Relaxed structures from a DFT study of CH2CHC(O)CHCHCHC adsorbed on Ni(111)

They can include metastable forms and reference structures, such as a clean host or a free molecule. Learned potentials proposed many of the starting structures, and made any amorphous part.

A slab (C7H6Ni64O, net moment 37.3 μB), relaxed in rev-vdW-DF2 with the first 32 atoms held:
78
Lattice="9.8909 0 0 -4.9455 8.5658 0 0 0 22.5" pbc="T T F"
Ni 0 0 6
Ni 2.473 0 6
Ni 4.946 0 6
Ni 7.418 0 6
Ni -1.236 2.141 6
Ni 1.236 2.141 6
Ni 3.709 2.141 6
Ni 6.182 2.141 6
Ni -2.473 4.283 6
Ni 0 4.283 6
Ni 2.473 4.283 6
Ni 4.946 4.283 6
Ni -3.709 6.424 6
Ni -1.236 6.424 6
Ni 1.236 6.424 6
Ni 3.709 6.424 6
Ni 0 1.428 8.019
Ni 2.473 1.428 8.019
Ni 4.946 1.428 8.019
Ni 7.418 1.428 8.019
Ni -1.236 3.569 8.019
Ni 1.236 3.569 8.019
Ni 3.709 3.569 8.019
Ni 6.182 3.569 8.019
Ni -2.473 5.71 8.019
Ni 0 5.71 8.019
Ni 2.473 5.71 8.019
Ni 4.946 5.71 8.019
Ni -3.709 7.852 8.019
Ni -1.236 7.852 8.019
Ni 1.236 7.852 8.019
Ni 3.709 7.852 8.019
Ni 6.187 0.717 10.033
Ni 8.668 0.722 10.024
Ni 0.006 2.849 10.034
Ni 2.468 2.836 10.048
Ni 4.942 2.842 10.037
Ni -1.242 4.992 10.013
Ni 1.235 4.986 10.009
Ni 3.717 4.982 10.014
Ni 6.2 4.978 10.038
Ni -2.467 7.147 10.041
Ni 0.006 7.146 10.04
Ni 2.482 7.129 10.012
Ni 4.958 7.133 10.021
Ni 1.252 0.716 10.06
Ni 3.711 0.71 10.057
Ni 7.409 2.845 10.062
Ni 2.471 4.321 11.985
Ni 4.965 4.305 12.005
Ni 0.004 4.35 12.049
Ni -1.22 6.438 12.008
Ni 1.268 6.416 12.011
Ni 3.721 6.403 12.021
Ni 6.182 6.395 12.015
Ni 2.504 8.506 11.988
Ni 4.943 8.507 12.005
Ni 6.143 2.094 12.111
Ni 8.63 2.063 12.081
Ni 1.216 2.158 12.123
Ni 3.704 2.187 12.099
Ni -2.471 4.293 12.148
Ni -2.464 8.504 12.105
Ni 0.064 8.534 12.071
C -1.164 3.595 13.243
C 5.31 1.332 13.867
O 2.672 0.258 13.989
C 2.817 1.565 14.037
H 5.145 0.248 14.07
C 0.341 1.8 14.116
C 4.137 2.155 14.077
C 1.624 2.415 14.083
C -0.939 2.492 14.092
H 1.739 3.474 14.343
H 0.319 0.747 14.428
H 6.236 1.674 14.351
H 4.25 3.168 14.478
H 8.172 2.127 14.771

A slab (C7H6Ni64O, net moment 37.3 μB), relaxed in rev-vdW-DF2 with the first 32 atoms held:
78
Lattice="9.8909 0 0 -4.9455 8.5658 0 0 0 22.5" pbc="T T F"
Ni 0 0 6
Ni 2.473 0 6
Ni 4.946 0 6
Ni 7.418 0 6
Ni -1.236 2.141 6
Ni 1.236 2.141 6
Ni 3.709 2.141 6
Ni 6.182 2.141 6
Ni -2.473 4.283 6
Ni 0 4.283 6
Ni 2.473 4.283 6
Ni 4.946 4.283 6
Ni -3.709 6.424 6
Ni -1.236 6.424 6
Ni 1.236 6.424 6
Ni 3.709 6.424 6
Ni 0 1.428 8.019
Ni 2.473 1.428 8.019
Ni 4.946 1.428 8.019
Ni 7.418 1.428 8.019
Ni -1.236 3.569 8.019
Ni 1.236 3.569 8.019
Ni 3.709 3.569 8.019
Ni 6.182 3.569 8.019
Ni -2.473 5.71 8.019
Ni 0 5.71 8.019
Ni 2.473 5.71 8.019
Ni 4.946 5.71 8.019
Ni -3.709 7.852 8.019
Ni -1.236 7.852 8.019
Ni 1.236 7.852 8.019
Ni 3.709 7.852 8.019
Ni 6.184 0.703 10.023
Ni 8.66 0.699 10.023
Ni 0.014 2.847 10.017
Ni 2.48 2.85 10.038
Ni 7.421 2.849 10.013
Ni 4.938 2.85 10.031
Ni -1.231 5 10.01
Ni 3.707 4.991 10.016
Ni 6.19 4.996 10.007
Ni -2.465 7.147 10.041
Ni 0.008 7.149 10.041
Ni 4.935 7.122 10.04
Ni 1.26 0.691 10.056
Ni 3.717 0.716 10.065
Ni 1.239 5.009 10.052
Ni 2.471 7.115 10.074
Ni 7.462 0.002 12.015
Ni 1.191 2.112 12.005
Ni 8.656 2.128 12.02
Ni 6.226 2.165 11.984
Ni -2.456 4.265 12.01
Ni -0.036 4.252 12.002
Ni 5.011 4.295 12.042
Ni -3.694 6.409 12.005
Ni -1.25 6.372 12.002
Ni 4.93 8.544 12.025
Ni 5.005 0.02 12.097
Ni 3.703 2.164 12.11
Ni 2.389 4.268 12.063
Ni -2.503 8.519 12.135
Ni 1.171 6.443 12.18
Ni 3.719 6.404 12.174
C 3.76 4.894 13.242
C 4.202 0.415 14.013
C 4.261 1.885 14.039
O -1.913 8.372 13.973
C 3.055 2.639 14.102
C 2.946 4.092 14.073
C 0.53 6.787 14.069
C 0.489 8.227 14.093
H 5.22 2.358 14.284
H -0.419 6.284 14.305
H 6.334 0.205 14.404
H 2.161 2.097 14.436
H 1.394 6.338 14.574
H 2.21 4.541 14.752

A slab (C7H6Ni64O, net moment 37.4 μB), relaxed in rev-vdW-DF2 with the first 32 atoms held:
78
Lattice="9.8909 0 0 -4.9455 8.5658 0 0 0 22.5" pbc="T T F"
Ni 0 0 6
Ni 2.473 0 6
Ni 4.946 0 6
Ni 7.418 0 6
Ni -1.236 2.141 6
Ni 1.236 2.141 6
Ni 3.709 2.141 6
Ni 6.182 2.141 6
Ni -2.473 4.283 6
Ni 0 4.283 6
Ni 2.473 4.283 6
Ni 4.946 4.283 6
Ni -3.709 6.424 6
Ni -1.236 6.424 6
Ni 1.236 6.424 6
Ni 3.709 6.424 6
Ni 0 1.428 8.019
Ni 2.473 1.428 8.019
Ni 4.946 1.428 8.019
Ni 7.418 1.428 8.019
Ni -1.236 3.569 8.019
Ni 1.236 3.569 8.019
Ni 3.709 3.569 8.019
Ni 6.182 3.569 8.019
Ni -2.473 5.71 8.019
Ni 0 5.71 8.019
Ni 2.473 5.71 8.019
Ni 4.946 5.71 8.019
Ni -3.709 7.852 8.019
Ni -1.236 7.852 8.019
Ni 1.236 7.852 8.019
Ni 3.709 7.852 8.019
Ni 1.257 0.691 10.047
Ni 6.179 0.701 10.027
Ni 8.657 0.699 10.02
Ni 0.011 2.845 10.011
Ni 4.938 2.849 10.034
Ni 7.42 2.848 10.012
Ni 2.482 2.85 10.043
Ni -1.231 5.003 10.016
Ni 1.243 5.002 10.046
Ni 3.71 4.991 10.016
Ni 6.191 4.996 10.007
Ni 0.006 7.146 10.04
Ni 4.941 7.122 10.037
Ni 3.713 0.718 10.065
Ni -2.456 7.141 10.055
Ni 2.474 7.115 10.068
Ni 7.455 0.003 12.015
Ni 1.189 2.114 11.999
Ni 8.652 2.124 12.02
Ni 6.225 2.159 11.988
Ni -0.03 4.232 11.989
Ni -2.455 4.261 12.008
Ni 5.015 4.295 12.044
Ni -3.687 6.406 12.006
Ni 4.924 8.548 12.02
Ni 4.988 0.025 12.101
Ni 3.708 2.168 12.126
Ni 2.402 4.269 12.075
Ni -1.223 6.365 12.056
Ni 1.181 6.44 12.124
Ni -2.521 8.528 12.117
Ni 3.721 6.419 12.158
C 3.779 4.929 13.24
C 0.169 6.737 13.904
C 4.073 0.452 14.03
O -2.077 8.488 13.984
C 4.209 1.913 14.074
C 3.03 2.708 14.127
C 2.961 4.161 14.094
H -0.851 6.343 14.1
C 0.297 8.167 14.08
H 5.186 2.345 14.321
H 0.926 6.114 14.398
H 6.18 0.017 14.465
H 2.117 2.191 14.45
H 2.25 4.639 14.779

A slab (C7H6Ni64O, net moment 37.4 μB), relaxed in rev-vdW-DF2 with the first 32 atoms held:
78
Lattice="9.8909 0 0 -4.9455 8.5658 0 0 0 22.5" pbc="T T F"
Ni 0 0 6
Ni 2.473 0 6
Ni 4.946 0 6
Ni 7.418 0 6
Ni -1.236 2.141 6
Ni 1.236 2.141 6
Ni 3.709 2.141 6
Ni 6.182 2.141 6
Ni -2.473 4.283 6
Ni 0 4.283 6
Ni 2.473 4.283 6
Ni 4.946 4.283 6
Ni -3.709 6.424 6
Ni -1.236 6.424 6
Ni 1.236 6.424 6
Ni 3.709 6.424 6
Ni 0 1.428 8.019
Ni 2.473 1.428 8.019
Ni 4.946 1.428 8.019
Ni 7.418 1.428 8.019
Ni -1.236 3.569 8.019
Ni 1.236 3.569 8.019
Ni 3.709 3.569 8.019
Ni 6.182 3.569 8.019
Ni -2.473 5.71 8.019
Ni 0 5.71 8.019
Ni 2.473 5.71 8.019
Ni 4.946 5.71 8.019
Ni -3.709 7.852 8.019
Ni -1.236 7.852 8.019
Ni 1.236 7.852 8.019
Ni 3.709 7.852 8.019
Ni 3.689 0.693 10.05
Ni 6.192 0.709 10.011
Ni 8.675 0.717 10.029
Ni 4.944 2.844 10.01
Ni 0.009 2.869 10.047
Ni 2.478 2.856 10.018
Ni 7.422 2.875 10.045
Ni -1.23 4.996 10.044
Ni 1.225 4.994 10.04
Ni 3.709 5.009 10.028
Ni 6.188 4.989 10.017
Ni 0.007 7.138 10.006
Ni 2.488 7.133 10.036
Ni 4.967 7.128 10.038
Ni 1.258 0.706 10.06
Ni -2.471 7.135 10.068
Ni 4.978 0.029 11.994
Ni 7.403 0.021 12.011
Ni 3.708 2.14 12.015
Ni 6.174 2.122 12.014
Ni 1.258 2.186 12.011
Ni 8.645 2.154 12.006
Ni 4.896 4.208 11.986
Ni 2.48 4.278 12.014
Ni -1.16 6.443 12.021
Ni 1.274 6.443 12.005
Ni 0.01 0.081 12.066
Ni 7.376 4.235 12.077
Ni 6.133 6.326 12.095
Ni 3.666 6.407 12.137
Ni 2.5 0.027 12.25
Ni 0.017 4.269 12.184
C 4.901 7.163 13.218
O -2.84 5.454 13.71
C -1.775 6.254 13.895
C -0.461 5.653 14.035
C -1.927 7.695 14.097
C -4.517 8.14 14.107
C -0.246 4.24 14.152
H 0.352 6.327 14.334
C -3.109 8.483 14.258
H -1.11 3.62 14.415
H -1.016 8.175 14.47
H 0.695 3.929 14.615
H 9.618 0.103 14.765
H 2.005 0.865 14.78

A slab (C7H6Ni64O, net moment 37.4 μB), relaxed in rev-vdW-DF2 with the first 32 atoms held:
78
Lattice="9.8909 0 0 -4.9455 8.5658 0 0 0 22.5" pbc="T T F"
Ni 0 0 6
Ni 2.473 0 6
Ni 4.946 0 6
Ni 7.418 0 6
Ni -1.236 2.141 6
Ni 1.236 2.141 6
Ni 3.709 2.141 6
Ni 6.182 2.141 6
Ni -2.473 4.283 6
Ni 0 4.283 6
Ni 2.473 4.283 6
Ni 4.946 4.283 6
Ni -3.709 6.424 6
Ni -1.236 6.424 6
Ni 1.236 6.424 6
Ni 3.709 6.424 6
Ni 0 1.428 8.019
Ni 2.473 1.428 8.019
Ni 4.946 1.428 8.019
Ni 7.418 1.428 8.019
Ni -1.236 3.569 8.019
Ni 1.236 3.569 8.019
Ni 3.709 3.569 8.019
Ni 6.182 3.569 8.019
Ni -2.473 5.71 8.019
Ni 0 5.71 8.019
Ni 2.473 5.71 8.019
Ni 4.946 5.71 8.019
Ni -3.709 7.852 8.019
Ni -1.236 7.852 8.019
Ni 1.236 7.852 8.019
Ni 3.709 7.852 8.019
Ni 1.232 0.704 10.024
Ni 3.719 0.714 10.014
Ni 6.21 0.704 10.041
Ni 0.003 2.853 10.024
Ni 2.486 2.853 10.009
Ni 7.424 2.853 10.022
Ni -1.231 4.994 10.02
Ni 1.229 4.987 10.031
Ni 3.714 5 10.034
Ni 6.181 4.99 10.04
Ni -2.486 7.122 10.041
Ni 0.007 7.134 10.015
Ni 8.658 0.699 10.055
Ni 4.968 2.862 10.055
Ni 2.487 7.137 10.068
Ni 4.94 7.135 10.05
Ni 2.516 0.005 12.006
Ni -1.198 2.105 12.034
Ni 1.295 2.14 11.99
Ni 3.715 2.135 12.018
Ni 6.161 2.123 12.046
Ni 2.443 4.246 11.994
Ni 1.203 6.401 12.003
Ni -1.227 6.457 12.022
Ni -0.019 8.557 12.002
Ni 0.093 0.003 12.062
Ni -2.464 4.309 12.065
Ni 0.004 4.313 12.148
Ni 4.945 4.272 12.087
Ni -3.683 6.397 12.055
Ni 3.674 6.373 12.119
Ni 2.438 8.534 12.161
C -1.277 3.584 13.259
C 4.872 5.667 13.818
C 7.451 1.53 13.998
O 4.906 8.459 13.983
H 6.458 2.017 14.093
C -1.286 2.415 14.051
H 5.823 6.191 14.06
C 3.674 6.424 14.1
C 3.737 7.882 14.1
C 7.469 0.107 14.2
H 4.879 4.626 14.192
H 2.789 5.934 14.518
H -0.417 2.119 14.644
H 1.617 8.186 14.572
